Relaxed point defects in CdAlSbSe (R3m)

Each is one defect in a periodic cell, named by the atoms that it adds and removes. Nearby atoms may have rearranged, and its site needn't be the most stable one. Unless it was free, the lattice is the bulk crystal's, which may come from another functional.

Os in place of one Al atom (Al11Cd12OsSb12Se12, charge -1, atomic moments summing to 1.4 μB), loosely relaxed in r2SCAN:
48
Lattice="-8.6993 2.5113 -7.0821 -2.1748 -8.7895 -7.0821 -10.8742 1.2556 7.0821" pbc="T T T"
Al -10.894 -3.743 -10.714
Sb -13.091 -5 -9.872
Sb -8.713 -5.034 -9.892
Cd -17.37 -5.052 -7.114
Cd -13.056 -4.99 -7.1
Cd -8.683 -5.017 -7.124
Cd -4.345 -5.02 -7.075
Cd -15.233 -1.264 -7.079
Cd -10.88 -1.258 -7.064
Cd -6.521 -1.255 -7.075
Cd -8.698 2.51 -7.063
Se -10.882 -6.285 -6.219
Se -6.537 -6.278 -6.077
Se -17.411 -2.522 -6.085
Se -13.059 -2.496 -6.052
Se -8.703 -2.528 -6.076
Se -15.198 -6.268 -6.039
Se -10.877 1.251 -6.045
Os -10.858 -6.275 -3.802
Al -17.41 -2.523 -3.665
Al -15.152 -6.269 -3.607
Al -6.603 -6.303 -3.644
Al -8.757 -2.576 -3.643
Al -13.039 -2.494 -3.613
Al -4.355 -2.518 -3.631
Al -15.2 1.25 -3.612
Al -6.511 1.222 -3.633
Al -10.863 1.258 -3.613
Sb -8.819 -7.55 -2.803
Sb -10.947 -3.872 -2.803
Sb -6.537 -3.78 -2.777
Sb -15.231 -3.743 -2.768
Sb -2.154 -3.732 -2.761
Sb -8.697 -0.054 -2.792
Sb -17.38 -0.026 -2.77
Sb -4.306 -0.005 -2.761
Sb -13.03 0.007 -2.74
Cd -10.883 -3.734 -0.032
Cd -13.015 0.017 0.031
Cd -8.671 -0.025 -0.019
Cd -4.354 -0.01 0.019
Se -13.053 -5.01 1.03
Se -15.216 -1.251 1.027
Se -6.515 -1.276 1.031
Se -10.85 -1.243 1.043
Se -17.387 2.499 1.03
Al -10.827 -1.203 3.474
Sb -10.733 1.335 4.329

Os in place of one Al atom (Al11Cd12OsSb12Se12, charge +1), loosely relaxed in r2SCAN:
48
Lattice="-8.6993 2.5113 -7.0821 -2.1748 -8.7895 -7.0821 -10.8742 1.2556 7.0821" pbc="T T T"
Cd -10.864 -6.266 -14.143
Al -10.896 -3.745 -10.712
Sb -8.731 -5.034 -9.865
Sb -13.087 -5.014 -9.849
Cd -13.091 -4.984 -7.079
Cd -8.658 -4.993 -7.1
Cd -4.359 -5.017 -7.071
Cd -6.534 -1.256 -7.072
Cd -10.866 -1.237 -7.071
Cd -17.436 -5.003 -7.045
Cd -15.211 -1.243 -7.039
Se -15.246 -6.272 -6.098
Se -10.881 -6.279 -6.06
Se -6.54 -6.272 -6.06
Se -17.397 -2.504 -6.057
Se -13.035 -2.501 -6.056
Se -8.709 -2.516 -6.061
Se -10.86 1.274 -6.075
Os -10.916 -6.291 -3.712
Al -15.237 -6.233 -3.672
Al -4.338 -2.497 -3.654
Al -6.554 -6.226 -3.642
Al -8.679 -2.552 -3.643
Al -17.419 -2.519 -3.629
Al -13.069 -2.515 -3.635
Al -6.523 1.237 -3.632
Al -15.244 1.252 -3.635
Al -10.875 1.264 -3.642
Sb -8.799 -7.474 -2.787
Sb -10.881 -3.872 -2.784
Sb -15.238 -3.751 -2.761
Sb -2.168 -3.736 -2.766
Sb -17.4 -0.014 -2.764
Sb -13.046 0.01 -2.778
Sb -8.716 -0.025 -2.773
Sb -4.328 0 -2.765
Sb -6.501 -3.743 -2.736
Cd -10.883 -3.804 0.036
Cd -8.693 -0.055 -0.003
Cd -13.068 -0.002 -0.008
Cd -4.34 0.011 0.01
Se -13.071 -5.024 1.021
Se -15.237 -1.255 1.011
Se -10.888 -1.27 0.981
Se -6.516 -1.238 1.026
Se -17.416 2.504 1.02
Al -10.847 -1.279 3.405
Sb -10.839 1.283 4.273

Os in place of one Al atom (Al11Cd12OsSb12Se12, charge +3, atomic moments summing to 1.4 μB), loosely relaxed in r2SCAN:
48
Lattice="-8.6993 2.5113 -7.0821 -2.1748 -8.7895 -7.0821 -10.8742 1.2556 7.0821" pbc="T T T"
Cd -10.856 -6.276 -14.113
Al -10.871 -3.72 -10.742
Sb -8.745 -5.051 -9.872
Sb -13.066 -5.015 -9.852
Cd -13.116 -4.968 -7.084
Cd -8.618 -4.977 -7.114
Cd -4.378 -5.016 -7.065
Cd -6.534 -1.289 -7.065
Cd -10.861 -1.239 -7.074
Cd -17.441 -5.022 -6.981
Cd -15.211 -1.251 -7.026
Se -15.237 -6.289 -6.117
Se -10.87 -6.279 -6.058
Se -6.543 -6.29 -6.065
Se -17.401 -2.517 -6.072
Se -13.025 -2.501 -6.06
Se -8.719 -2.524 -6.063
Se -10.848 1.269 -6.094
Os -10.899 -6.297 -3.719
Al -15.242 -6.214 -3.701
Al -6.503 -6.208 -3.666
Al -13.092 -2.481 -3.661
Al -8.625 -2.532 -3.664
Al -4.327 -2.5 -3.675
Al -15.217 1.202 -3.663
Al -6.476 1.232 -3.659
Al -10.822 1.28 -3.673
Al -17.407 -2.52 -3.647
Sb -8.814 -7.459 -2.761
Sb -10.865 -3.909 -2.762
Sb -15.238 -3.761 -2.752
Sb -2.163 -3.727 -2.764
Sb -17.397 -0.021 -2.754
Sb -12.996 0.03 -2.768
Sb -8.693 -0.022 -2.768
Sb -4.304 -0.013 -2.762
Sb -6.496 -3.754 -2.718
Cd -8.682 -0.091 0
Cd -13.083 -0.023 -0.001
Cd -4.325 0.003 0.008
Cd -10.894 -3.814 0.101
Se -13.087 -5.032 0.998
Se -15.239 -1.267 1.001
Se -10.887 -1.27 0.965
Se -6.499 -1.243 1.021
Se -17.418 2.476 0.999
Al -10.825 -1.314 3.38
Sb -10.823 1.278 4.256

Os in place of one Al atom (Al11Cd12OsSb12Se12, charge -3, atomic moments summing to 1.5 μB), loosely relaxed in r2SCAN:
48
Lattice="-8.6993 2.5113 -7.0821 -2.1748 -8.7895 -7.0821 -10.8742 1.2556 7.0821" pbc="T T T"
Al -10.97 -3.851 -10.597
Sb -8.628 -4.988 -9.914
Sb -13.106 -5.062 -9.508
Cd -17.572 -5.007 -7.325
Cd -8.044 -4.653 -7.193
Cd -10.899 -1.234 -7.014
Se -10.28 -5.931 -6.731
Cd -12.927 -5.291 -6.336
Se -17.383 -2.507 -6.173
Se -15.461 -6.284 -6.083
Se -13.07 -2.502 -6.057
Se -6.311 -6.314 -5.992
Se -8.622 -2.317 -5.994
Se -10.83 1.277 -5.975
Os -11.003 -6.354 -4.495
Al -17.373 -2.5 -3.76
Al -15.284 -6.34 -3.654
Al -12.997 -2.523 -3.631
Al -4.399 -2.544 -3.617
Al -15.203 1.3 -3.631
Al -6.55 -6.375 -3.544
Al -8.794 -2.488 -3.546
Al -6.642 1.206 -3.519
Al -10.824 1.279 -3.503
Sb -8.99 -7.427 -3.048
Sb -10.921 -4.078 -3.045
Sb -15.222 -3.779 -2.814
Sb -6.574 -3.798 -2.786
Sb -17.407 0.002 -2.816
Sb -13.046 -0.003 -2.752
Sb -2.223 -3.805 -2.721
Sb -4.404 -0.03 -2.72
Sb -8.757 -0.037 -2.423
Cd -10.943 -3.927 -0.242
Cd -15.072 -3.783 -0.021
Cd -6.49 -3.753 -0.022
Cd -13.039 0.004 0.024
Cd -17.342 0.136 -0.027
Cd -4.341 -0.038 0.07
Cd -8.862 0.24 0.752
Se -10.995 -1.459 0.995
Se -15.248 -1.27 1.024
Se -6.523 -1.284 1.024
Se -13.041 -5.124 1.103
Se -17.482 2.565 1.099
Al -10.954 -1.285 3.423
Sb -10.783 1.302 4.034
Cd -10.895 1.244 6.852

Os in place of one Al atom (Al11Cd12OsSb12Se12, charge -2, atomic moments summing to 0.7 μB), loosely relaxed in r2SCAN:
48
Lattice="-8.6993 2.5113 -7.0821 -2.1748 -8.7895 -7.0821 -10.8742 1.2556 7.0821" pbc="T T T"
Al -10.907 -3.771 -10.674
Sb -8.696 -5.041 -9.867
Sb -13.13 -5.004 -9.84
Cd -17.435 -5.059 -7.201
Cd -13.171 -4.952 -7.051
Cd -8.612 -4.976 -7.09
Cd -15.248 -1.272 -7.074
Cd -10.88 -1.255 -7.041
Se -10.901 -6.263 -6.552
Se -6.508 -6.289 -6.069
Se -17.41 -2.537 -6.081
Se -8.686 -2.503 -6.057
Se -15.271 -6.278 -6.021
Se -13.068 -2.47 -6.021
Se -10.86 1.242 -6.004
Os -10.905 -6.323 -4.159
Al -17.398 -2.534 -3.665
Al -15.129 -6.295 -3.593
Al -6.643 -6.328 -3.636
Al -8.789 -2.606 -3.622
Al -12.992 -2.531 -3.576
Al -4.355 -2.534 -3.61
Al -10.853 1.242 -3.566
Al -6.527 1.197 -3.584
Al -15.192 1.281 -3.573
Sb -8.947 -7.482 -2.897
Sb -10.933 -4.043 -2.9
Sb -15.218 -3.759 -2.759
Sb -6.544 -3.794 -2.774
Sb -17.37 -0.033 -2.761
Sb -2.151 -3.75 -2.738
Sb -8.702 -0.1 -2.728
Sb -13.028 -0.011 -2.717
Sb -4.299 -0.017 -2.739
Cd -10.904 -3.807 -0.124
Cd -15.177 -3.784 0.021
Cd -17.373 0.019 0.02
Cd -4.33 -0.03 0.043
Cd -8.684 -0.096 0.079
Cd -12.989 0.007 0.056
Se -15.208 -1.267 1.045
Se -13.05 -5.052 1.069
Se -10.871 -1.325 1.061
Se -6.486 -1.303 1.063
Se -17.407 2.492 1.077
Al -10.827 -1.205 3.489
Sb -10.65 1.356 4.248
Cd -10.865 1.235 7.023

Os in place of one Al atom (Al11Cd12OsSb12Se12, atomic moments summing to 0.7 μB), loosely relaxed in r2SCAN:
48
Lattice="-8.6993 2.5113 -7.0821 -2.1748 -8.7895 -7.0821 -10.8742 1.2556 7.0821" pbc="T T T"
Al -10.895 -3.744 -10.712
Sb -8.731 -5.034 -9.852
Sb -13.079 -5.008 -9.847
Cd -17.42 -5.022 -7.102
Cd -13.033 -5.01 -7.064
Cd -8.714 -5.029 -7.074
Cd -4.358 -5.015 -7.076
Cd -15.233 -1.259 -7.068
Cd -6.534 -1.256 -7.077
Cd -10.877 -1.245 -7.07
Se -15.232 -6.26 -6.084
Se -6.539 -6.277 -6.067
Se -17.423 -2.519 -6.072
Se -13.056 -2.498 -6.063
Se -8.713 -2.521 -6.067
Se -10.859 1.272 -6.072
Se -10.883 -6.294 -5.998
Al -15.206 -6.246 -3.655
Al -6.572 -6.277 -3.641
Os -10.841 -6.242 -3.621
Al -17.432 -2.522 -3.64
Al -13.098 -2.461 -3.637
Al -8.731 -2.546 -3.641
Al -4.361 -2.512 -3.641
Al -15.212 1.207 -3.642
Al -6.519 1.239 -3.635
Al -10.861 1.269 -3.639
Sb -8.772 -7.59 -2.824
Sb -10.972 -3.778 -2.808
Sb -6.539 -3.767 -2.764
Sb -15.248 -3.745 -2.769
Sb -2.167 -3.733 -2.769
Sb -17.398 -0.019 -2.771
Sb -13.029 0.023 -2.759
Sb -8.703 -0.025 -2.774
Sb -4.325 -0.001 -2.771
Cd -13.039 -7.52 -0.011
Cd -10.894 -3.773 -0.006
Cd -13.047 0.01 0.012
Cd -8.684 0 0.005
Cd -4.348 0.004 0.009
Se -13.067 -5.019 1.024
Se -15.231 -1.251 1.017
Se -10.871 -1.258 1
Se -6.519 -1.264 1.014
Se -17.409 2.507 1.019
Al -10.843 -1.24 3.429
Sb -10.791 1.315 4.266

Os in place of one Al atom (Al11Cd12OsSb12Se12, charge +2, atomic moments summing to 0.7 μB), loosely relaxed in r2SCAN:
48
Lattice="-8.6993 2.5113 -7.0821 -2.1748 -8.7895 -7.0821 -10.8742 1.2556 7.0821" pbc="T T T"
Cd -10.865 -6.274 -14.131
Al -10.881 -3.723 -10.732
Sb -13.078 -5.01 -9.858
Sb -8.738 -5.038 -9.873
Cd -13.107 -4.975 -7.088
Cd -8.654 -4.989 -7.105
Cd -4.379 -5.017 -7.07
Cd -6.541 -1.274 -7.07
Cd -10.867 -1.241 -7.071
Cd -17.44 -5.005 -7.023
Cd -15.207 -1.241 -7.041
Se -15.249 -6.281 -6.119
Se -10.882 -6.28 -6.065
Se -6.552 -6.281 -6.057
Se -17.396 -2.506 -6.074
Se -13.036 -2.504 -6.063
Se -8.722 -2.524 -6.056
Se -10.862 1.269 -6.089
Os -10.909 -6.296 -3.718
Al -15.237 -6.219 -3.7
Al -17.417 -2.52 -3.653
Al -13.075 -2.502 -3.651
Al -4.33 -2.496 -3.668
Al -15.23 1.234 -3.651
Al -6.49 1.238 -3.65
Al -10.851 1.273 -3.664
Al -6.534 -6.209 -3.648
Al -8.653 -2.546 -3.648
Sb -8.814 -7.485 -2.788
Sb -10.895 -3.887 -2.789
Sb -15.244 -3.756 -2.761
Sb -2.163 -3.724 -2.764
Sb -17.398 -0.019 -2.762
Sb -13.025 0.016 -2.781
Sb -8.703 -0.023 -2.777
Sb -4.309 -0.005 -2.765
Sb -6.492 -3.741 -2.732
Cd -8.693 -0.075 -0.007
Cd -13.079 -0.016 -0.014
Cd -4.339 0.011 0.011
Cd -10.892 -3.817 0.059
Se -13.085 -5.028 1.004
Se -15.241 -1.26 1.002
Se -10.893 -1.279 0.961
Se -6.514 -1.24 1.019
Se -17.417 2.491 1.003
Al -10.832 -1.299 3.38
Sb -10.825 1.281 4.27

Os in place of one Al atom (Al11Cd12OsSb12Se12, charge +2, atomic moments summing to 0.8 μB), relaxed in HSE06:
48
Lattice="-8.6993 2.5113 -7.0821 -2.1748 -8.7895 -7.0821 -10.8742 1.2556 7.0821" pbc="T T T"
Cd -10.858 -6.267 -14.121
Al -10.887 -3.735 -10.719
Sb -13.077 -5.014 -9.866
Sb -8.733 -5.038 -9.878
Cd -13.12 -4.964 -7.095
Cd -8.646 -4.985 -7.109
Cd -4.376 -5.016 -7.074
Cd -6.536 -1.273 -7.075
Cd -10.864 -1.237 -7.08
Cd -17.448 -5.007 -7.013
Cd -15.208 -1.241 -7.045
Se -15.247 -6.281 -6.115
Se -6.55 -6.282 -6.063
Se -17.397 -2.507 -6.071
Se -13.033 -2.5 -6.063
Se -8.72 -2.522 -6.064
Se -10.857 1.27 -6.092
Se -10.893 -6.285 -6.033
Os -10.909 -6.295 -3.708
Al -15.247 -6.217 -3.693
Al -6.528 -6.213 -3.653
Al -8.649 -2.541 -3.654
Al -4.329 -2.496 -3.666
Al -10.86 1.267 -3.659
Al -17.423 -2.523 -3.639
Al -13.081 -2.505 -3.649
Al -15.236 1.23 -3.649
Al -6.506 1.235 -3.637
Sb -8.821 -7.455 -2.788
Sb -10.87 -3.906 -2.79
Sb -15.236 -3.753 -2.767
Sb -2.166 -3.731 -2.772
Sb -17.394 -0.014 -2.768
Sb -13.026 0.016 -2.786
Sb -8.708 -0.023 -2.784
Sb -4.317 -0.005 -2.773
Sb -6.495 -3.745 -2.738
Cd -8.689 -0.086 -0.013
Cd -13.08 -0.016 -0.018
Cd -4.332 0.009 0.002
Cd -10.891 -3.818 0.07
Se -13.084 -5.027 1.009
Se -15.24 -1.26 1
Se -10.891 -1.272 0.966
Se -6.509 -1.24 1.018
Se -17.419 2.49 1.009
Al -10.835 -1.306 3.388
Sb -10.815 1.29 4.249

Os in place of one Al atom (Al11Cd12OsSb12Se12, charge +1), relaxed in HSE06:
48
Lattice="-8.6993 2.5113 -7.0821 -2.1748 -8.7895 -7.0821 -10.8742 1.2556 7.0821" pbc="T T T"
Cd -10.86 -6.263 -14.142
Al -10.896 -3.746 -10.708
Sb -13.087 -5.013 -9.854
Sb -8.729 -5.034 -9.865
Cd -13.099 -4.98 -7.079
Cd -8.658 -4.992 -7.094
Cd -4.358 -5.015 -7.071
Cd -6.531 -1.256 -7.072
Cd -10.865 -1.235 -7.074
Cd -17.44 -5.001 -7.049
Cd -15.214 -1.243 -7.046
Se -15.248 -6.271 -6.096
Se -6.538 -6.274 -6.06
Se -17.399 -2.505 -6.059
Se -13.037 -2.499 -6.057
Se -8.71 -2.515 -6.061
Se -10.859 1.274 -6.074
Se -10.886 -6.279 -6.042
Os -10.911 -6.292 -3.709
Al -15.23 -6.235 -3.668
Al -4.341 -2.499 -3.65
Al -6.56 -6.23 -3.638
Al -8.682 -2.556 -3.64
Al -17.42 -2.518 -3.627
Al -13.065 -2.517 -3.633
Al -6.523 1.236 -3.628
Al -15.244 1.256 -3.634
Al -10.879 1.262 -3.638
Sb -8.814 -7.47 -2.791
Sb -10.881 -3.887 -2.792
Sb -15.236 -3.75 -2.766
Sb -2.17 -3.735 -2.77
Sb -17.397 -0.01 -2.767
Sb -13.05 0.007 -2.781
Sb -8.717 -0.027 -2.776
Sb -4.326 -0.001 -2.77
Sb -6.503 -3.747 -2.741
Cd -10.882 -3.805 0.032
Cd -8.695 -0.057 -0.002
Cd -13.066 -0.001 -0.009
Cd -4.337 0.011 0.007
Se -13.07 -5.024 1.021
Se -15.235 -1.253 1.01
Se -10.888 -1.27 0.984
Se -6.516 -1.24 1.024
Se -17.415 2.505 1.02
Al -10.847 -1.275 3.412
Sb -10.819 1.293 4.269

Os in place of one Al atom (Al11Cd12OsSb12Se12, atomic moments summing to 0.7 μB), relaxed in HSE06:
48
Lattice="-8.6993 2.5113 -7.0821 -2.1748 -8.7895 -7.0821 -10.8742 1.2556 7.0821" pbc="T T T"
Al -10.892 -3.743 -10.709
Sb -8.731 -5.035 -9.852
Sb -13.074 -5.004 -9.845
Cd -17.419 -5.025 -7.105
Cd -13.034 -5.008 -7.058
Cd -8.711 -5.026 -7.068
Cd -4.359 -5.014 -7.077
Cd -6.532 -1.256 -7.078
Cd -10.877 -1.241 -7.073
Se -15.23 -6.261 -6.079
Se -6.538 -6.28 -6.066
Se -17.428 -2.521 -6.077
Se -13.06 -2.494 -6.067
Se -8.715 -2.516 -6.067
Se -10.856 1.274 -6.07
Se -10.884 -6.286 -5.988
Al -15.198 -6.251 -3.648
Al -6.576 -6.286 -3.636
Os -10.834 -6.244 -3.624
Al -17.435 -2.524 -3.641
Al -13.095 -2.468 -3.637
Al -8.739 -2.546 -3.637
Al -4.365 -2.514 -3.638
Al -15.216 1.206 -3.641
Al -6.519 1.238 -3.631
Al -10.862 1.271 -3.632
Sb -8.784 -7.59 -2.827
Sb -10.972 -3.798 -2.819
Sb -6.546 -3.774 -2.772
Sb -15.248 -3.746 -2.774
Sb -2.169 -3.73 -2.772
Sb -17.399 -0.018 -2.776
Sb -13.032 0.019 -2.764
Sb -8.703 -0.023 -2.769
Sb -4.323 -0.003 -2.774
Cd -13.033 -7.516 -0.01
Cd -10.895 -3.77 -0.014
Cd -6.54 -3.772 0.004
Cd -13.045 0.012 0.012
Cd -8.684 0.006 0.016
Cd -4.345 0.001 0.007
Se -13.066 -5.017 1.023
Se -15.231 -1.251 1.015
Se -10.871 -1.255 1.004
Se -6.519 -1.267 1.011
Se -17.408 2.506 1.019
Al -10.844 -1.231 3.435
Sb -10.769 1.327 4.264

Os in place of one Al atom (Al11Cd12OsSb12Se12, charge -1, atomic moments summing to 1.4 μB), relaxed in HSE06:
48
Lattice="-8.6993 2.5113 -7.0821 -2.1748 -8.7895 -7.0821 -10.8742 1.2556 7.0821" pbc="T T T"
Cd -10.87 -6.278 -14.147
Al -10.891 -3.745 -10.713
Sb -13.089 -4.997 -9.875
Sb -8.707 -5.032 -9.895
Cd -17.371 -5.049 -7.115
Cd -13.044 -4.997 -7.096
Cd -8.688 -5.02 -7.121
Cd -4.345 -5.019 -7.076
Cd -10.878 -1.257 -7.066
Cd -6.519 -1.257 -7.076
Se -10.875 -6.281 -6.209
Se -6.537 -6.278 -6.077
Se -17.41 -2.521 -6.089
Se -13.059 -2.499 -6.056
Se -8.704 -2.528 -6.076
Se -15.197 -6.268 -6.037
Se -10.876 1.252 -6.045
Os -10.855 -6.271 -3.788
Al -17.408 -2.521 -3.664
Al -15.144 -6.277 -3.601
Al -6.612 -6.311 -3.639
Al -8.768 -2.579 -3.638
Al -13.039 -2.498 -3.612
Al -4.36 -2.522 -3.626
Al -6.511 1.223 -3.632
Al -15.205 1.252 -3.611
Al -10.865 1.257 -3.611
Sb -8.831 -7.552 -2.801
Sb -10.954 -3.878 -2.801
Sb -6.546 -3.784 -2.783
Sb -15.23 -3.748 -2.774
Sb -2.155 -3.733 -2.766
Sb -8.695 -0.055 -2.794
Sb -17.382 -0.021 -2.774
Sb -4.308 -0.006 -2.766
Sb -13.035 0.005 -2.749
Cd -6.531 -3.773 -0.003
Cd -10.882 -3.735 -0.033
Cd -13.013 0.018 0.029
Cd -8.672 -0.012 -0.014
Cd -4.351 -0.007 0.016
Se -13.053 -5.011 1.028
Se -15.214 -1.251 1.026
Se -6.516 -1.275 1.027
Se -10.849 -1.242 1.044
Se -17.388 2.499 1.027
Al -10.83 -1.193 3.48
Sb -10.712 1.345 4.329

Os in place of one Al atom (Al11Cd12OsSb12Se12, charge +3, atomic moments summing to 1.4 μB), relaxed in HSE06:
48
Lattice="-8.6993 2.5113 -7.0821 -2.1748 -8.7895 -7.0821 -10.8742 1.2556 7.0821" pbc="T T T"
Cd -10.848 -6.269 -14.111
Al -10.872 -3.721 -10.739
Sb -8.747 -5.053 -9.87
Sb -13.068 -5.019 -9.85
Cd -13.124 -4.962 -7.081
Cd -8.615 -4.976 -7.109
Cd -4.375 -5.014 -7.063
Cd -6.529 -1.286 -7.065
Cd -10.858 -1.235 -7.077
Cd -17.444 -5.017 -6.978
Cd -15.208 -1.249 -7.034
Se -15.239 -6.287 -6.116
Se -6.542 -6.291 -6.066
Se -17.399 -2.516 -6.071
Se -13.025 -2.499 -6.063
Se -8.718 -2.524 -6.066
Se -10.844 1.27 -6.097
Se -10.877 -6.282 -6.029
Os -10.892 -6.292 -3.714
Al -15.238 -6.216 -3.699
Al -6.505 -6.207 -3.667
Al -13.091 -2.486 -3.663
Al -8.625 -2.534 -3.666
Al -4.327 -2.501 -3.67
Al -15.22 1.203 -3.664
Al -6.479 1.229 -3.655
Al -10.832 1.275 -3.673
Al -17.407 -2.52 -3.645
Sb -8.833 -7.454 -2.764
Sb -10.869 -3.928 -2.764
Sb -15.237 -3.764 -2.754
Sb -2.163 -3.728 -2.767
Sb -17.398 -0.019 -2.756
Sb -13.005 0.023 -2.771
Sb -8.701 -0.022 -2.768
Sb -4.304 -0.014 -2.767
Sb -6.495 -3.753 -2.725
Cd -8.682 -0.099 0.002
Cd -13.081 -0.022 -0.002
Cd -4.32 0.002 0.004
Cd -10.89 -3.816 0.105
Se -13.085 -5.03 0.998
Se -15.236 -1.265 1
Se -10.887 -1.272 0.965
Se -6.498 -1.244 1.017
Se -17.417 2.478 0.999
Al -10.826 -1.309 3.383
Sb -10.8 1.291 4.241

Os in place of one Al atom (Al11Cd12OsSb12Se12, charge -3, atomic moments summing to 1.5 μB), relaxed in HSE06:
48
Lattice="-8.6993 2.5113 -7.0821 -2.1748 -8.7895 -7.0821 -10.8742 1.2556 7.0821" pbc="T T T"
Al -10.97 -3.852 -10.606
Sb -8.631 -4.989 -9.91
Sb -13.103 -5.064 -9.521
Cd -17.548 -5.004 -7.324
Cd -8.087 -4.676 -7.172
Cd -10.894 -1.242 -7.02
Se -10.322 -5.957 -6.737
Cd -12.934 -5.274 -6.306
Se -17.386 -2.507 -6.166
Se -15.451 -6.293 -6.077
Se -13.07 -2.492 -6.051
Se -6.32 -6.309 -6
Se -8.621 -2.327 -6.001
Se -10.84 1.272 -5.991
Os -10.994 -6.349 -4.497
Al -17.371 -2.499 -3.747
Al -15.269 -6.35 -3.647
Al -12.989 -2.532 -3.622
Al -4.402 -2.546 -3.613
Al -15.207 1.312 -3.623
Al -6.555 -6.383 -3.544
Al -8.802 -2.49 -3.545
Al -6.642 1.209 -3.527
Al -10.833 1.275 -3.512
Sb -8.997 -7.416 -3.044
Sb -10.916 -4.088 -3.042
Sb -15.216 -3.787 -2.816
Sb -6.58 -3.803 -2.793
Sb -17.408 0.012 -2.817
Sb -13.053 -0.007 -2.76
Sb -2.222 -3.806 -2.729
Sb -4.404 -0.028 -2.73
Sb -8.757 -0.032 -2.439
Cd -10.93 -3.907 -0.24
Cd -15.07 -3.787 -0.022
Cd -6.495 -3.754 -0.027
Cd -13.038 0.004 0.019
Cd -17.34 0.139 -0.024
Cd -4.346 -0.029 0.062
Cd -8.853 0.224 0.78
Se -10.997 -1.446 1.004
Se -15.244 -1.27 1.024
Se -6.515 -1.289 1.031
Se -13.029 -5.12 1.087
Se -17.472 2.572 1.085
Al -10.955 -1.264 3.434
Sb -10.755 1.321 4.033
Cd -10.896 1.242 6.85

Os in place of one Al atom (Al11Cd12OsSb12Se12, charge -2, atomic moments summing to 0.7 μB), relaxed in HSE06:
48
Lattice="-8.6993 2.5113 -7.0821 -2.1748 -8.7895 -7.0821 -10.8742 1.2556 7.0821" pbc="T T T"
Al -10.906 -3.769 -10.676
Sb -8.692 -5.038 -9.875
Sb -13.127 -5.002 -9.841
Cd -17.425 -5.06 -7.202
Cd -8.608 -4.977 -7.093
Cd -15.247 -1.274 -7.08
Cd -13.145 -4.962 -7.043
Cd -10.882 -1.258 -7.043
Se -10.88 -6.267 -6.535
Se -6.508 -6.292 -6.068
Se -17.41 -2.537 -6.088
Se -8.689 -2.506 -6.06
Se -15.26 -6.277 -6.02
Se -13.069 -2.476 -6.024
Se -10.866 1.242 -6.008
Os -10.914 -6.326 -4.15
Al -17.395 -2.531 -3.667
Al -15.121 -6.304 -3.584
Al -6.654 -6.336 -3.629
Al -8.801 -2.615 -3.62
Al -12.987 -2.543 -3.572
Al -4.361 -2.537 -3.605
Al -10.86 1.242 -3.565
Al -6.525 1.198 -3.588
Al -15.201 1.293 -3.57
Sb -8.966 -7.469 -2.892
Sb -10.932 -4.063 -2.896
Sb -15.218 -3.763 -2.763
Sb -6.551 -3.799 -2.778
Sb -17.373 -0.03 -2.763
Sb -2.151 -3.748 -2.743
Sb -8.702 -0.102 -2.739
Sb -13.038 -0.015 -2.724
Sb -4.3 -0.019 -2.743
Cd -10.901 -3.796 -0.124
Cd -15.182 -3.781 0.018
Cd -17.373 0.016 0.018
Cd -4.336 -0.03 0.04
Cd -8.682 -0.09 0.071
Cd -12.988 0.011 0.054
Se -15.207 -1.266 1.045
Se -13.051 -5.046 1.063
Se -10.869 -1.315 1.064
Se -6.492 -1.303 1.059
Se -17.404 2.491 1.069
Al -10.829 -1.19 3.5
Sb -10.635 1.368 4.264
Cd -10.865 1.238 7.034
